Relaxed structures: Pm-3m TiIr3(100) on Fm-3m TiC(100)

5 cells of TiIr3(100) on 8 of TiC(100), with [02-1] along [001]; the film is strained by +0.7% and +0.7% in the plane and −0.6% along its normal. The learned potential PET-MAD placed the film on the substrate, for up to three pairs of terminations. DFT then relaxed up to 6 Å on each side of the interface, with the rest of the substrate held and the rest of the film rigid, and the same atoms of each slab alone.

The interface (48 C, 45 Ir and 63 Ti atoms), relaxed in r2SCAN+rVV10:
156
Lattice="6.1178 6.1178 0 -6.1178 6.1178 0 0 0 35.84" pbc="T T F"
C -0.001 0 6.752
C -3.06 3.059 6.752
C -0.001 3.059 6.752
C 3.058 3.059 6.752
C -3.06 6.118 6.752
C -0.001 6.118 6.752
C 3.058 6.118 6.752
C -0.001 9.177 6.752
Ti -1.531 1.53 6.853
Ti 1.528 1.53 6.853
Ti -4.59 4.589 6.853
Ti -1.531 4.589 6.853
Ti 1.528 4.589 6.853
Ti 4.587 4.589 6.853
Ti -1.531 7.648 6.853
Ti 1.528 7.648 6.853
Ti -0.001 0.002 8.942
C 1.528 1.529 8.925
Ti -3.06 3.061 8.942
Ti -0.001 3.061 8.942
Ti 3.058 3.061 8.942
C -1.531 4.588 8.925
C 1.528 4.588 8.925
C 4.587 4.588 8.925
Ti -3.06 6.12 8.942
Ti -0.001 6.12 8.942
Ti 3.058 6.12 8.942
C -1.531 7.647 8.925
C 1.528 7.647 8.925
C 4.587 7.647 8.925
Ti -0.001 9.178 8.942
C 1.528 10.706 8.925
C 0 -0.001 11.078
Ti -1.53 1.532 11.086
Ti 1.528 1.532 11.086
C -3.059 3.058 11.078
C 0 3.058 11.078
C 3.059 3.058 11.078
Ti -4.589 4.591 11.086
Ti -1.53 4.591 11.086
Ti 1.528 4.591 11.086
Ti 4.587 4.591 11.086
C -3.059 6.117 11.078
C 0 6.117 11.078
C 3.058 6.117 11.078
Ti -1.53 7.65 11.086
Ti 1.528 7.649 11.086
C 0 9.176 11.078
Ti 0.004 3.064 13.22
Ti 3.054 3.064 13.22
C 1.529 4.589 13.242
Ti -6.107 6.113 13.222
Ti -3.066 6.108 13.222
Ti 0.004 6.114 13.22
Ti 3.053 6.114 13.22
Ti 0.005 9.188 13.222
Ti 3.047 9.183 13.222
C -1.53 1.53 13.26
C -4.589 4.589 13.257
C -1.533 4.586 13.26
C 4.59 4.592 13.26
C -4.586 7.646 13.26
C -1.53 7.648 13.26
C 1.526 7.651 13.26
Ti -1.53 1.53 15.288
Ti -1.53 7.648 15.288
C 0.001 3.04 15.406
C -3.044 3.054 15.435
Ti -4.589 4.589 15.389
Ti -1.526 4.576 15.357
Ti 1.529 4.589 15.351
Ti 4.584 4.602 15.357
C -3.054 6.134 15.435
C -0.02 6.117 15.406
C 3.057 6.138 15.406
C 6.102 6.124 15.435
Ti 1.516 7.644 15.357
Ti -4.576 7.651 15.357
C -3.04 9.178 15.406
C -0.006 9.162 15.435
Ti 0.098 3.037 17.471
Ti -3.043 3.133 17.48
Ti 3.081 3.158 17.471
C 1.529 4.589 17.549
Ti -0.023 6.02 17.471
Ti -3.133 6.135 17.48
Ti 2.96 6.141 17.471
Ti 0.073 9.161 17.48
Ti -0.017 12.163 17.48
C -4.589 4.589 17.579
C -1.532 4.569 17.817
C 4.59 4.609 17.817
C -4.569 7.645 17.817
C 1.509 7.65 17.817
C -1.53 1.53 18.329
C -1.53 7.648 18.329
Ir -4.589 4.589 19.601
Ir -1.053 3.311 19.652
Ti 1.529 4.589 19.747
Ir 4.111 5.866 19.652
Ir 0.252 7.171 19.652
Ir -3.311 8.124 19.652
Ti 0.377 1.032 19.828
Ti -2.027 5.741 19.828
Ti 2.682 8.145 19.828
Ti -1.032 9.554 19.828
Ir 0.931 2.764 21.54
Ir 3.354 3.991 21.54
Ir -0.295 5.186 21.54
Ir 2.127 6.413 21.54
Ir -1.53 1.53 21.602
Ir -2.788 3.962 21.605
Ir -3.963 6.39 21.605
Ir -1.53 7.647 21.602
Ir 0.903 8.905 21.605
Ir -0.272 11.332 21.605
Ti 0.302 0.917 23.534
Ir -0.915 3.376 23.512
Ir -4.589 4.589 23.539
Ti 1.529 4.589 23.549
Ti -2.142 5.816 23.534
Ir 3.973 5.801 23.512
Ir 0.317 7.033 23.512
Ir -3.376 8.262 23.512
Ti 2.756 8.26 23.534
Ti -0.917 9.479 23.534
Ir -1.529 1.53 25.406
Ir 0.917 2.753 25.407
Ir -2.753 3.976 25.407
Ir 3.365 3.977 25.406
Ir -0.306 5.2 25.406
Ir -3.977 6.424 25.406
Ir 2.141 6.423 25.407
Ir -1.53 7.647 25.407
Ir 0.918 8.871 25.406
Ir -0.306 11.318 25.407
Ti 0.307 0.92 27.328
Ir -0.92 3.365 27.343
Ti 1.53 4.591 27.328
Ti -2.14 5.814 27.328
Ir 3.974 5.812 27.343
Ir 0.304 7.035 27.343
Ir -3.367 8.259 27.343
Ti 2.754 8.261 27.328
Ti -0.917 9.485 27.328
Ir 1.527 10.706 27.343
Ir -1.524 1.527 29.13
Ir 0.919 2.758 29.13
Ir -2.752 3.982 29.13
Ir 3.37 3.974 29.13
Ir -0.301 5.198 29.13
Ir -3.971 6.421 29.13
Ir 2.142 6.429 29.13
Ir -1.529 7.652 29.13
Ir 0.923 8.868 29.13
Ir -0.305 11.323 29.13

The strained slab of Pm-3m TiIr3(100) alone (45 Ir and 15 Ti atoms), relaxed in r2SCAN+rVV10:
60
Lattice="6.1178 6.1178 0 -6.1178 6.1178 0 0 0 23.04" pbc="T T F"
Ti 0.303 0.919 6.943
Ir -0.918 3.364 6.852
Ir -4.588 4.588 6.852
Ti 1.527 4.59 6.943
Ti -2.144 5.813 6.943
Ir 3.977 5.811 6.852
Ir 0.306 7.035 6.852
Ir -3.365 8.258 6.852
Ti 2.751 8.26 6.943
Ti -0.92 9.484 6.943
Ir -1.53 1.53 8.69
Ir 0.917 2.753 8.69
Ir -2.754 3.977 8.69
Ir 3.364 3.977 8.69
Ir -0.307 5.2 8.69
Ir -3.978 6.424 8.69
Ir 2.141 6.424 8.69
Ir -1.53 7.647 8.69
Ir 0.917 8.871 8.69
Ir -0.307 11.318 8.69
Ir -0.918 3.365 10.626
Ir -4.589 4.589 10.626
Ir 3.976 5.812 10.626
Ir 0.305 7.036 10.626
Ir -3.366 8.259 10.626
Ti 0.305 0.918 10.659
Ti 1.528 4.589 10.659
Ti -2.142 5.812 10.659
Ti 2.752 8.259 10.659
Ti -0.919 9.483 10.659
Ir -1.53 1.53 12.514
Ir 0.917 2.753 12.514
Ir -2.754 3.976 12.514
Ir 3.364 3.977 12.514
Ir -0.306 5.201 12.514
Ir -3.977 6.424 12.514
Ir 2.14 6.424 12.514
Ir -1.53 7.647 12.514
Ir 0.917 8.871 12.514
Ir -0.307 11.318 12.514
Ti 0.306 0.92 14.436
Ti 1.53 4.591 14.436
Ti -2.141 5.814 14.436
Ti 2.753 8.261 14.436
Ti -0.917 9.485 14.436
Ir -0.92 3.365 14.45
Ir 3.974 5.812 14.45
Ir 0.303 7.035 14.45
Ir -3.367 8.259 14.45
Ir 1.527 10.706 14.45
Ir -1.525 1.527 16.238
Ir 0.918 2.758 16.238
Ir -2.753 3.982 16.238
Ir 3.369 3.974 16.238
Ir -0.301 5.198 16.238
Ir -3.972 6.421 16.238
Ir 2.142 6.429 16.238
Ir -1.529 7.652 16.238
Ir 0.922 8.868 16.238
Ir -0.306 11.323 16.238

The interface (48 C, 45 Ir and 63 Ti atoms), relaxed in r2SCAN+rVV10:
156
Lattice="6.1178 6.1178 0 -6.1178 6.1178 0 0 0 35.84" pbc="T T F"
C -0.001 0 6.713
C -3.06 3.059 6.713
C -0.001 3.059 6.713
C 3.058 3.059 6.713
C -3.06 6.118 6.713
C -0.001 6.118 6.713
C 3.058 6.118 6.713
C -0.001 9.177 6.713
Ti -1.531 1.53 6.814
Ti 1.528 1.53 6.814
Ti -4.59 4.589 6.814
Ti -1.531 4.589 6.814
Ti 1.528 4.589 6.814
Ti 4.587 4.589 6.814
Ti -1.531 7.648 6.814
Ti 1.528 7.648 6.814
Ti -0.001 0.002 8.903
C 1.528 1.529 8.886
Ti -3.06 3.061 8.903
Ti -0.001 3.061 8.903
Ti 3.058 3.061 8.903
C -1.531 4.588 8.886
C 1.528 4.588 8.886
C 4.587 4.588 8.886
Ti -3.06 6.12 8.903
Ti -0.001 6.12 8.903
Ti 3.058 6.12 8.903
C -1.531 7.647 8.886
C 1.528 7.647 8.886
C 4.587 7.647 8.886
Ti -0.001 9.178 8.903
C 1.528 10.706 8.886
C 0 -0.001 11.039
Ti -1.53 1.532 11.047
Ti 1.528 1.532 11.047
C -3.059 3.058 11.039
C 0 3.058 11.039
C 3.059 3.058 11.039
Ti -4.589 4.591 11.047
Ti -1.53 4.591 11.047
Ti 1.528 4.591 11.047
Ti 4.587 4.591 11.047
C -3.059 6.117 11.039
C 0 6.117 11.039
C 3.058 6.117 11.039
Ti -1.53 7.65 11.047
Ti 1.528 7.649 11.047
C 0 9.176 11.039
C -1.53 1.53 13.203
Ti -3.05 3.053 13.186
Ti -0.001 3.056 13.198
C -4.589 4.589 13.222
C -1.532 4.587 13.219
C 1.529 4.589 13.203
C 4.59 4.591 13.219
Ti -3.053 6.127 13.186
Ti -0.004 6.119 13.198
Ti 3.059 6.122 13.198
Ti 6.108 6.125 13.186
C -4.587 7.646 13.219
C -1.53 7.648 13.203
C 1.526 7.65 13.219
Ti -3.056 9.176 13.198
Ti -0.007 9.168 13.187
Ti -4.589 4.588 15.245
Ti -1.53 1.529 15.345
Ti -1.538 4.585 15.329
Ti 1.529 4.588 15.321
Ti -4.585 7.64 15.329
Ti -1.53 7.647 15.345
Ti 1.525 7.655 15.33
Ti -1.522 10.71 15.329
C -0.007 3.064 15.354
C 3.053 3.052 15.354
C -6.097 6.112 15.386
C -3.065 6.096 15.386
C 0.004 6.124 15.354
C 3.065 6.113 15.354
C 0.005 9.198 15.385
C 3.037 9.183 15.385
Ti 2.996 3.024 17.438
Ti -0.035 3.122 17.438
Ti 3.093 6.054 17.438
Ti 0.063 6.152 17.438
Ti -0.002 0.127 17.465
C -1.53 1.529 17.488
C 1.529 4.588 17.486
Ti -2.932 6.118 17.464
C -1.53 7.647 17.488
Ti 3.06 9.05 17.464
Ti -0.127 9.175 17.464
C 1.538 1.543 17.739
C -1.516 4.579 17.739
C 4.574 4.596 17.739
C 1.52 7.633 17.737
C 1.53 10.704 18.493
Ir -1.529 7.645 19.544
Ir 4.588 7.645 19.544
Ir -2.736 4.128 19.611
Ir -4.13 6.437 19.611
Ir 1.072 8.852 19.61
Ir -0.321 11.162 19.61
Ir 0.975 2.713 19.709
Ir 3.402 4.031 19.71
Ir -0.342 5.141 19.709
Ir 2.085 6.457 19.711
Ir -0.925 3.286 21.509
Ti 1.53 4.586 21.505
Ti -2.127 5.85 21.55
Ir 3.985 5.885 21.509
Ir 0.23 7.041 21.509
Ir -3.288 8.249 21.509
Ir 1.53 10.703 21.508
Ti 0.266 0.929 21.55
Ti 2.794 8.243 21.55
Ti -0.931 9.439 21.55
Ir 0.923 2.747 23.433
Ir -2.754 3.972 23.439
Ir 3.368 3.978 23.433
Ir -0.308 5.193 23.433
Ir -3.974 6.419 23.439
Ir 2.138 6.424 23.433
Ir 0.916 8.87 23.439
Ir -0.303 11.317 23.439
Ir -1.529 7.644 23.467
Ir 4.589 7.645 23.467
Ti 0.304 0.916 25.285
Ir -0.916 3.362 25.348
Ti 1.527 4.587 25.285
Ti -2.143 5.81 25.285
Ir 3.978 5.809 25.348
Ir 0.307 7.032 25.348
Ir -3.363 8.256 25.348
Ti 2.751 8.257 25.285
Ti -0.92 9.481 25.285
Ir 1.531 10.703 25.348
Ir -1.526 1.526 27.264
Ir 0.922 2.747 27.262
Ir -2.749 3.971 27.262
Ir 3.369 3.974 27.264
Ir -0.302 5.197 27.264
Ir -3.973 6.421 27.264
Ir 2.145 6.418 27.262
Ir -1.525 7.641 27.262
Ir 0.922 8.868 27.264
Ir -0.302 11.312 27.262
Ti 0.307 0.917 29.039
Ti 1.53 4.587 29.039
Ti -2.141 5.811 29.039
Ti 2.754 8.258 29.039
Ti -0.917 9.482 29.039
Ir -0.91 3.357 29.143
Ir -4.58 4.581 29.143
Ir 3.985 5.805 29.143
Ir 0.314 7.028 29.143
Ir -3.357 8.252 29.143

The strained slab of Pm-3m TiIr3(100) alone (45 Ir and 15 Ti atoms), relaxed in r2SCAN+rVV10:
60
Lattice="6.1178 6.1178 0 -6.1178 6.1178 0 0 0 23.04" pbc="T T F"
Ir 0.917 2.747 6.808
Ir -2.753 3.971 6.808
Ir 3.362 3.975 6.808
Ir -0.309 5.198 6.808
Ir -3.979 6.422 6.808
Ir 2.141 6.418 6.808
Ir -1.53 7.641 6.808
Ir 4.586 7.645 6.808
Ir 0.915 8.869 6.808
Ir -0.306 11.312 6.808
Ti 0.304 0.914 8.596
Ir -0.918 3.361 8.608
Ti 1.527 4.585 8.596
Ti -2.143 5.808 8.596
Ir 3.976 5.808 8.608
Ir 0.305 7.032 8.608
Ir -3.365 8.255 8.608
Ti 2.751 8.255 8.596
Ti -0.92 9.479 8.596
Ir 1.529 10.702 8.608
Ir 0.916 2.749 10.54
Ir -2.754 3.973 10.54
Ir 3.363 3.973 10.541
Ir -0.308 5.196 10.541
Ir -3.979 6.42 10.541
Ir 2.14 6.42 10.54
Ir -1.531 7.643 10.54
Ir 4.586 7.643 10.541
Ir 0.916 8.867 10.541
Ir -0.307 11.314 10.54
Ti 0.301 0.915 12.379
Ir -0.919 3.361 12.442
Ti 1.525 4.586 12.379
Ti -2.146 5.809 12.379
Ir 3.976 5.808 12.442
Ir 0.305 7.031 12.442
Ir -3.366 8.255 12.442
Ti 2.748 8.256 12.379
Ti -0.922 9.48 12.379
Ir 1.529 10.702 12.442
Ir 0.92 2.746 14.357
Ir -2.751 3.97 14.357
Ir 3.366 3.972 14.358
Ir -0.304 5.196 14.358
Ir -3.975 6.42 14.358
Ir 2.143 6.417 14.357
Ir -1.528 7.64 14.357
Ir 4.59 7.643 14.358
Ir 0.919 8.867 14.358
Ir -0.304 11.311 14.357
Ti 0.304 0.915 16.133
Ti 1.528 4.586 16.133
Ti -2.143 5.81 16.133
Ti 2.751 8.257 16.133
Ti -0.919 9.48 16.133
Ir -0.912 3.356 16.238
Ir 3.982 5.804 16.238
Ir 0.312 7.027 16.238
Ir -3.359 8.251 16.238
Ir 1.535 10.698 16.238
